Relaxed point defects in HgBe7Po4Te4 (C2)

Each is one defect in a periodic cell, named by the atoms that it adds and removes. Nearby atoms may have rearranged, and its site needn't be the most stable one. Unless it was free, the lattice is the bulk crystal's, which may come from another functional.

One interstitial H atom (Be21HHg3Po12Te12, charge +1), relaxed in r2SCAN:
49
Lattice="-6.5411 8.8037 -0.0004 -6.5411 -8.8037 -0.0004 -5.2452 0 10.541" pbc="T T T"
Hg -13.043 -0.026 0.021
Hg -6.507 2.935 0.011
Po -8.773 -1.236 0.824
Po -2.133 1.653 0.777
Po -8.688 4.597 0.769
H -6.2 -3.769 0.981
Be -10.313 2.814 1.442
Be -10.429 -3.037 1.483
Be -3.86 -0.038 1.512
Po -12.378 -1.636 2.269
Po -5.831 1.317 2.262
Po -5.77 -4.695 2.438
Be -7.865 -0.011 2.849
Be -7.903 5.85 2.819
Be -7.964 -5.936 2.851
Te -9.798 -4.43 3.422
Te -3.243 -1.486 3.418
Te -9.78 1.431 3.425
Be -11.712 -0.015 4.106
Be -5.183 2.934 4.107
Be -5.153 -2.869 4.167
Te -7.188 -1.524 4.644
Te -13.727 1.395 4.647
Te -7.197 4.346 4.609
Be -9.13 -2.949 5.295
Be -15.677 -0.016 5.302
Be -9.117 2.931 5.29
Te -11.061 -1.528 5.955
Te -4.525 1.409 5.951
Te -11.063 4.337 5.959
Be -13.09 -2.937 6.447
Be -6.535 0.007 6.491
Be -13.083 2.927 6.493
Te -8.459 -4.429 7.163
Te -14.998 -1.491 7.171
Te -8.453 1.461 7.163
Be -10.338 -5.885 7.743
Be -10.34 0.004 7.738
Be -10.351 5.862 7.761
Po -12.445 -4.614 8.26
Po -5.877 -1.635 8.313
Po -12.42 1.296 8.318
Be -7.838 -3.027 9.089
Be -14.417 -0.046 9.097
Be -7.889 2.868 9.123
Po -9.473 -1.219 9.794
Po -16.129 1.661 9.793
Po -9.576 4.595 9.804
Hg -11.931 -2.504 10.026

One interstitial H atom (Be21HHg3Po12Te12, charge -1), loosely relaxed in r2SCAN:
49
Lattice="-6.5411 8.8037 -0.0004 -6.5411 -8.8037 -0.0004 -5.2452 0 10.541" pbc="T T T"
Hg -6.684 -2.884 0.018
Po -8.758 -1.181 0.78
Po -2.155 1.599 0.756
Po -8.733 4.532 0.776
Be -10.396 -2.956 1.421
Be -3.886 -0.103 1.435
Be -10.449 2.81 1.442
Po -5.871 -4.606 2.205
Po -5.813 1.324 2.189
Po -12.413 -1.659 2.259
Be -7.929 -5.922 2.793
Be -7.935 5.809 2.817
Te -9.797 -4.42 3.362
Te -3.301 -1.536 3.383
Te -9.876 1.448 3.441
Be -7.654 0.444 3.61
Be -5.148 2.946 4.02
Be -5.207 -3.007 4.064
Be -11.767 -0.041 4.098
Te -7.236 -1.697 4.593
Te -13.789 1.367 4.607
Te -7.243 4.304 4.618
H -7.219 1.198 4.723
Be -9.197 -3.011 5.286
Be -9.257 2.941 5.326
Be -9.193 8.749 5.261
Be -6.823 0.411 5.84
Te -11.122 -1.57 5.948
Te -4.539 1.432 5.897
Te -11.164 4.332 5.957
Be -13.155 -2.982 6.466
Be -13.154 2.883 6.468
Te -15.097 -1.545 7.126
Te -8.53 -4.481 7.172
Te -8.607 1.469 7.206
Be -10.426 -5.928 7.762
Be -10.432 -0.066 7.773
Be -10.478 5.828 7.789
Po -5.988 -1.647 8.223
Po -12.485 -4.597 8.311
Po -12.523 1.227 8.288
Be -7.852 -3.043 9.103
Be -14.504 -0.174 9.09
Be -7.912 2.847 9.126
Po -9.618 -1.349 9.795
Po -16.199 1.589 9.79
Po -9.609 4.576 9.804
Hg -11.806 2.917 10.459
Hg -11.823 8.646 10.474

One interstitial H atom (Be21HHg3Po12Te12, atomic moments summing to 0.6 μB), loosely relaxed in r2SCAN:
49
Lattice="-6.5411 8.8037 -0.0004 -6.5411 -8.8037 -0.0004 -5.2452 0 10.541" pbc="T T T"
Hg -6.667 -2.909 0.004
Po -8.743 -1.216 0.793
Po -2.166 1.603 0.753
Po -8.712 4.542 0.773
Be -10.407 -2.966 1.434
Be -3.886 -0.114 1.434
Be -10.439 2.828 1.446
Po -5.874 -4.609 2.208
Po -5.821 1.295 2.192
Po -12.417 -1.672 2.255
Be -7.932 -5.92 2.798
Be -7.943 5.819 2.818
Te -9.804 -4.426 3.36
Te -3.3 -1.534 3.39
Te -9.873 1.439 3.438
Be -7.658 0.433 3.629
Be -5.164 2.96 4.01
Be -5.198 -3.002 4.065
Be -11.776 -0.028 4.087
Te -13.791 1.371 4.612
Te -7.238 4.308 4.626
Te -7.223 -1.709 4.655
H -7.219 1.208 4.72
Be -9.211 -3.014 5.29
Be -9.247 2.943 5.316
Be -9.186 8.751 5.266
Be -6.824 0.447 5.848
Te -11.126 -1.569 5.927
Te -4.542 1.426 5.878
Te -11.159 4.317 5.943
Be -13.151 -2.961 6.466
Be -13.155 2.888 6.467
Te -15.089 -1.539 7.142
Te -8.536 -4.489 7.167
Te -8.612 1.47 7.209
Be -10.432 -5.927 7.746
Be -10.433 -0.068 7.76
Be -10.46 5.824 7.75
Po -12.491 -4.61 8.29
Po -5.964 -1.672 8.259
Po -12.514 1.227 8.287
Be -7.881 -3.044 9.081
Be -14.49 -0.149 9.097
Be -7.922 2.86 9.124
Po -9.63 -1.354 9.783
Po -16.185 1.604 9.784
Po -9.639 4.573 9.808
Hg -11.817 2.897 10.468
Hg -11.802 8.692 10.496
